Relaxed structures: I-4 Ni3P(110) on Fm-3m Ni(111)

1 cell of Ni3P(110) on 5 of Ni(111), with [001] along [1-21]; the film is strained by −1.6% and −1.9% in the plane and +2.1% along its normal. The learned potential PET-MAD placed the film on the substrate, for up to three pairs of terminations. DFT then relaxed up to 6 Å on each side of the interface, with the rest of the substrate held and the rest of the film rigid, and the same atoms of each slab alone.

The strained slab of I-4 Ni3P(110) alone (24 Ni and 8 P atoms), relaxed in r2SCAN+rVV10:
32
Lattice="0 4.2486 0 -6.1324 -2.1243 0 0 0 25.6" pbc="T T F"
Ni -2.493 2.82 7.25
Ni -4.876 1.84 7.308
P -3.129 0.673 7.391
Ni -0.99 0.77 7.601
P -0.45 2.87 7.941
Ni -4.761 -0.384 8.404
Ni -2.231 -0.348 9.386
Ni -3.447 1.804 9.399
Ni -5.79 1.818 9.78
Ni -0.889 1.803 9.901
Ni -4.441 -0.387 10.789
P -2.608 0.82 11.135
P -6.094 0.666 11.678
Ni -2.19 2.953 11.752
Ni -0.538 0.658 12.103
Ni -4.317 1.812 12.13
Ni -4.935 -0.3 13.493
Ni -2.558 0.657 13.464
Ni -0.927 2.957 13.828
P -3.152 2.792 13.879
P -0.524 0.827 14.443
Ni -4.812 1.75 14.776
Ni -2.231 1.807 15.66
Ni -3.44 -0.305 15.781
Ni -5.78 -0.324 16.15
Ni -0.881 3.897 16.184
Ni -4.483 1.744 17.152
P -2.658 2.872 17.614
Ni -2.141 0.769 17.987
P -6.125 -1.463 18.145
Ni -4.377 -0.291 18.255
Ni -0.612 2.801 18.318
